Relaxed structures: C2/m AlNbO4(20-1) on Fm-3m CaF2(110)

3 cells of AlNbO4(20-1) on 4 of CaF2(110), with [1-32] along [1-1-1]; the film is strained by +3.9% and −3.6% in the plane and +0.1% along its normal. The learned potential PET-MAD placed the film on the substrate, for up to three pairs of terminations. DFT then relaxed up to 6 Å on each side of the interface, with the rest of the substrate held and the rest of the film rigid, and the same atoms of each slab alone.

The interface (24 Al, 40 Ca, 80 F, 24 Nb and 96 O atoms), relaxed in r2SCAN+rVV10:
264
Lattice="7.6747 5.4269 0 -7.6747 5.4269 0 0 0 53.76" pbc="T T F"
F 0.003 1.426 6.759
F -3.834 4 6.767
F 0.003 4 6.767
F 3.841 4 6.767
F -3.835 6.853 6.759
F 0.003 6.853 6.759
F 3.84 6.853 6.759
F 0.003 9.427 6.767
Ca -1.916 2.713 6.947
Ca 1.922 2.713 6.947
Ca -1.916 8.14 6.947
Ca 1.921 8.14 6.947
Ca 0.001 0 8.618
Ca -3.836 5.427 8.618
Ca 0.001 5.427 8.618
Ca 3.839 5.427 8.618
F -5.754 4.078 8.723
F -1.916 4.078 8.723
F 1.921 4.078 8.723
F 5.758 4.078 8.723
F -5.754 6.775 8.721
F -1.917 6.775 8.721
F 1.921 6.775 8.721
F 5.758 6.775 8.721
F 0.001 1.355 10.605
Ca -1.918 2.713 10.641
Ca 1.919 2.713 10.641
F -3.836 4.071 10.606
F 0.001 4.071 10.606
F 3.839 4.071 10.606
F -3.836 6.782 10.605
F 0.001 6.782 10.605
F 3.839 6.782 10.605
Ca -1.918 8.14 10.641
Ca 1.919 8.14 10.641
F 0.001 9.498 10.606
Ca 0 0 12.535
F -1.919 1.357 12.535
F 1.919 1.357 12.535
F -5.756 4.07 12.535
F -1.919 4.07 12.535
F 1.919 4.07 12.535
F 5.756 4.07 12.535
Ca -3.837 5.427 12.535
Ca 0 5.427 12.535
Ca 3.837 5.427 12.535
F -1.919 6.784 12.535
F 1.919 6.784 12.535
F 0 1.357 14.453
Ca -1.919 2.713 14.453
Ca 1.919 2.713 14.453
F -3.837 4.07 14.453
F 0 4.07 14.453
F 3.837 4.07 14.453
F -3.837 6.784 14.453
F 0 6.784 14.453
F 3.837 6.784 14.453
Ca -1.919 8.14 14.453
Ca 1.919 8.14 14.453
F 0 9.497 14.453
Ca 0 0 16.372
F -1.919 1.357 16.372
F 1.919 1.357 16.372
F -5.756 4.07 16.372
F -1.919 4.07 16.372
F 1.919 4.07 16.372
F 5.756 4.07 16.372
Ca -3.837 5.427 16.372
Ca 0 5.427 16.372
Ca 3.837 5.427 16.372
F -1.919 6.784 16.372
F 1.919 6.784 16.372
F 0 1.357 18.291
Ca -1.919 2.713 18.291
Ca 1.919 2.713 18.291
F -3.837 4.07 18.291
F 0 4.07 18.291
F 3.837 4.07 18.291
F -3.837 6.784 18.291
F 0 6.784 18.291
F 3.837 6.784 18.291
Ca -1.919 8.14 18.291
Ca 1.919 8.14 18.291
F 0 9.497 18.291
Ca -0.013 0.019 20.174
F -1.929 1.366 20.24
F 1.898 1.368 20.21
F -1.936 4.062 20.25
F 1.889 4.058 20.206
F 5.735 4.07 20.217
Ca -3.853 5.442 20.212
Ca -0.016 5.406 20.175
Ca 3.825 5.406 20.21
F -1.947 6.784 20.221
F 1.92 6.782 20.203
F 1.923 9.492 20.202
F 0.003 6.788 22.02
F 0.009 9.487 22.016
F 0.014 1.324 22.144
F 3.758 4.079 22.106
F -3.913 6.749 22.131
F 3.784 6.751 22.132
Ca 1.9 8.13 22.089
Ca -1.904 2.71 22.215
Ca 1.908 2.716 22.193
F -3.917 4.087 22.151
F 0.014 4.097 22.152
Ca -2.044 8.145 22.189
Ca -0.233 5.659 23.881
Ca -0.225 10.616 23.878
F -1.827 1.321 24.048
F -1.854 4.122 24.033
F 5.533 4.159 23.988
F -5.722 6.534 24.044
F -2.135 6.721 24.007
F 1.971 4.344 24.052
Ca -3.772 5.207 24.106
Ca 3.908 5.698 24.137
F 2.98 8.062 24.248
F 0.382 8.15 24.207
O -6.14 4.622 25.424
O 1.455 6.221 25.464
O 1.122 2.71 25.753
Nb 1.579 8.137 26.027
Nb 1.612 4.466 26.276
Nb -6.06 6.377 26.264
O 3.329 4.498 26.87
O -4.356 6.365 26.887
O 3.121 8.128 26.995
O 0.23 8.161 27.215
O 0.258 0.711 27.402
O 0.273 4.674 27.438
O -2.547 4.524 27.855
O 5.13 6.321 27.853
O -2.518 8.136 27.88
Al -3.052 2.708 28.106
Al 4.682 4.505 28.137
Al -2.991 6.342 28.14
Al -0.914 0.894 28.838
Al -0.918 4.52 28.849
Al -0.858 8.138 28.758
O -1.296 2.707 29.046
O -1.288 6.336 29.082
O -1.29 9.936 29.087
O 3.682 4.511 29.66
O -3.986 6.332 29.667
O 3.72 8.134 29.696
O 0.738 8.129 29.768
O 0.704 0.93 29.858
O 0.693 4.48 29.883
O -1.949 4.519 30.578
O 5.729 6.327 30.578
O -1.951 8.136 30.606
Nb 2.205 4.506 30.836
Nb -5.47 6.323 30.832
Nb 2.202 8.127 30.81
Nb -2.05 2.708 31.208
Nb 5.63 4.513 31.212
Nb -2.045 6.333 31.212
O -5.61 4.506 31.443
O 2.07 6.323 31.446
O 2.101 2.699 31.471
O -3.58 2.689 32.292
O -0.595 2.726 32.263
O 4.095 4.498 32.292
O -3.58 6.307 32.292
O -0.595 6.344 32.263
O -0.595 9.961 32.263
O 1.491 4.509 32.942
O -6.184 6.318 32.942
O 1.491 8.127 32.942
Al 1.061 2.705 33.14
Al 1.061 6.323 33.14
Al 1.061 9.941 33.14
Al 3.276 4.509 33.938
Al -4.399 6.318 33.938
Al 3.276 8.127 33.938
O 2.848 2.702 34.138
O -4.827 4.511 34.138
O 2.848 6.32 34.138
O -2.743 2.682 34.818
O 0.243 2.719 34.785
O 4.932 4.491 34.818
O -2.743 6.3 34.818
O 0.243 6.336 34.785
O 0.243 9.954 34.785
O 2.277 4.517 35.636
O -5.398 6.326 35.636
O 2.277 8.135 35.636
Nb -1.283 2.697 35.871
Nb -1.283 6.314 35.871
Nb -1.283 9.932 35.871
Nb 2.15 2.704 36.264
Nb -5.525 4.513 36.264
Nb 2.15 6.322 36.264
O -1.412 4.503 36.499
O 6.262 6.311 36.499
O -1.412 8.12 36.499
O 0.624 2.689 37.348
O 3.609 2.726 37.319
O -4.065 4.535 37.319
O 0.624 6.307 37.348
O 3.609 6.344 37.319
O 0.624 9.925 37.348
O -1.98 2.7 37.998
O 5.695 4.509 37.998
O -1.98 6.318 37.998
Al -2.41 4.514 38.196
Al 5.264 6.323 38.196
Al -2.41 8.132 38.196
Al -0.195 2.7 38.994
Al -0.195 6.318 38.994
Al -0.195 9.936 38.994
O -0.623 0.893 39.194
O -0.623 4.511 39.194
O -0.623 8.129 39.194
O -3.228 4.527 39.841
O 4.447 6.337 39.841
O -3.228 8.145 39.841
O 1.461 2.682 39.874
O -6.214 4.491 39.874
O 1.461 6.3 39.874
O -1.195 2.703 40.693
O -1.195 6.321 40.693
O -1.195 9.939 40.693
Nb 2.918 2.696 40.922
Nb -4.757 4.505 40.922
Nb 2.918 6.313 40.922
Nb -1.314 4.511 41.328
Nb 6.361 6.32 41.328
Nb -1.314 8.129 41.328
O 2.792 4.504 41.551
O -4.883 6.313 41.551
O 2.792 8.122 41.551
O 0.148 0.892 42.367
O -2.846 4.505 42.42
O 0.148 4.51 42.367
O 4.829 6.314 42.42
O -2.846 8.123 42.42
O 0.148 8.127 42.367
O 2.167 2.698 43.103
O -5.507 4.507 43.103
O 2.167 6.316 43.103
Al 1.788 4.507 43.341
Al -5.886 6.316 43.341
Al 1.788 8.125 43.341
Al -3.762 4.507 43.993
Al 3.913 6.316 43.993
Al -3.762 8.125 43.993
O 3.445 4.507 44.266
O -4.23 6.316 44.266
O 3.445 8.125 44.266
O 0.682 0.887 44.873
O 0.683 4.505 44.873
O 0.682 8.123 44.873
O -2.248 4.509 45.073
O 5.427 6.318 45.073
O -2.248 8.127 45.073
Nb -0.709 0.886 45.98
Nb -0.709 4.504 45.98
Nb -0.709 8.122 45.98
O -0.65 2.696 46.777
O -0.65 6.314 46.777
O -0.65 9.932 46.777

The strained slab of C2/m AlNbO4(20-1) alone (24 Al, 24 Nb and 96 O atoms), relaxed in r2SCAN+rVV10:
144
Lattice="7.6747 5.4269 0 -7.6747 5.4269 0 0 0 34.56" pbc="T T F"
O 1.404 2.7 6.576
O -6.27 4.509 6.576
O 1.404 6.318 6.576
Nb 1.458 4.509 7.362
Nb -6.217 6.318 7.362
Nb 1.458 8.127 7.362
O 2.988 4.509 8.285
O -4.686 6.318 8.285
O 2.988 8.127 8.285
O 0.07 0.892 8.476
O 0.07 4.51 8.476
O 0.07 8.127 8.476
O -2.695 4.509 9.09
O 4.98 6.318 9.09
O -2.694 8.127 9.09
Al -3.161 2.7 9.358
Al 4.513 4.509 9.358
Al -3.161 6.318 9.358
Al -1.03 0.891 10.013
Al -1.03 4.509 10.013
Al -1.031 8.127 10.013
O -1.411 2.7 10.259
O 6.264 4.509 10.259
O -1.411 6.318 10.259
O 3.611 4.509 10.938
O -4.063 6.318 10.938
O 3.611 8.127 10.938
O 0.619 0.887 10.986
O 0.619 4.505 10.986
O 0.62 8.123 10.986
O -2.027 4.51 11.794
O 5.648 6.319 11.794
O -2.027 8.128 11.794
Nb 2.077 4.502 12.032
Nb -5.598 6.311 12.032
Nb 2.077 8.12 12.032
Nb -2.167 2.701 12.42
Nb 5.508 4.51 12.42
Nb -2.167 6.319 12.42
O 1.939 2.693 12.656
O -5.735 4.502 12.656
O 1.939 6.311 12.656
O -3.698 2.681 13.505
O -0.713 2.717 13.475
O 3.977 4.49 13.505
O -3.698 6.299 13.505
O -0.713 6.335 13.475
O -0.713 9.953 13.475
O 1.373 4.501 14.155
O -6.302 6.31 14.155
O 1.373 8.119 14.155
Al 0.943 2.697 14.352
Al 0.943 6.314 14.352
Al 0.943 9.932 14.352
Al 3.158 4.501 15.151
Al -4.517 6.31 15.151
Al 3.158 8.119 15.151
O 2.73 2.694 15.35
O -4.945 4.503 15.35
O 2.73 6.312 15.35
O -2.861 2.674 16.031
O 0.125 2.71 15.998
O 4.814 4.482 16.031
O -2.861 6.291 16.031
O 0.125 6.328 15.998
O 0.125 9.946 15.998
O 2.159 4.509 16.848
O -5.516 6.318 16.848
O 2.159 8.127 16.848
Nb -1.401 2.688 17.083
Nb 6.274 4.497 17.083
Nb -1.401 6.306 17.083
Nb 2.032 2.696 17.476
Nb -5.643 4.505 17.476
Nb 2.032 6.313 17.476
O -1.53 4.494 17.712
O 6.144 6.303 17.712
O -1.53 8.112 17.712
O 3.491 2.717 18.531
O -4.183 4.527 18.531
O 3.491 6.335 18.531
O 0.506 2.681 18.561
O 0.506 6.299 18.561
O 0.506 9.917 18.561
O -2.098 2.692 19.211
O 5.577 4.501 19.211
O -2.098 6.31 19.211
Al -2.528 4.506 19.408
Al 5.146 6.315 19.408
Al -2.528 8.123 19.408
Al -0.313 2.692 20.206
Al -0.313 6.31 20.206
Al -0.313 9.928 20.206
O -0.741 0.885 20.406
O -0.741 4.503 20.406
O -0.741 8.121 20.406
O 1.343 2.674 21.087
O -6.332 4.482 21.087
O -3.346 4.519 21.054
O 1.343 6.291 21.087
O 4.329 6.328 21.054
O -3.346 8.137 21.054
O -1.313 2.695 21.906
O 6.362 4.504 21.906
O -1.313 6.313 21.906
Nb 2.8 2.687 22.134
Nb -4.875 4.496 22.134
Nb 2.8 6.305 22.134
Nb -1.432 4.503 22.541
Nb 6.243 6.312 22.541
Nb -1.432 8.121 22.541
O 2.674 4.496 22.764
O -5 6.305 22.764
O 2.674 8.114 22.764
O 0.03 0.883 23.58
O -2.964 4.497 23.633
O 0.03 4.501 23.58
O 4.711 6.306 23.633
O -2.964 8.115 23.633
O 0.03 8.119 23.58
O 2.05 2.689 24.315
O -5.625 4.498 24.315
O 2.05 6.307 24.315
Al 1.67 4.499 24.553
Al -6.004 6.308 24.553
Al 1.67 8.117 24.553
Al 3.795 2.69 25.206
Al -3.88 4.499 25.206
Al 3.795 6.308 25.206
O 3.327 4.499 25.479
O -4.348 6.308 25.479
O 3.327 8.117 25.479
O 0.565 0.879 26.085
O 0.565 4.497 26.085
O 0.565 8.115 26.085
O -2.366 4.501 26.285
O 5.309 6.31 26.285
O -2.366 8.119 26.285
Nb -0.827 0.878 27.193
Nb -0.827 4.496 27.193
Nb -0.827 8.114 27.193
O -0.768 2.688 27.989
O -0.768 6.306 27.989
O -0.768 9.924 27.989
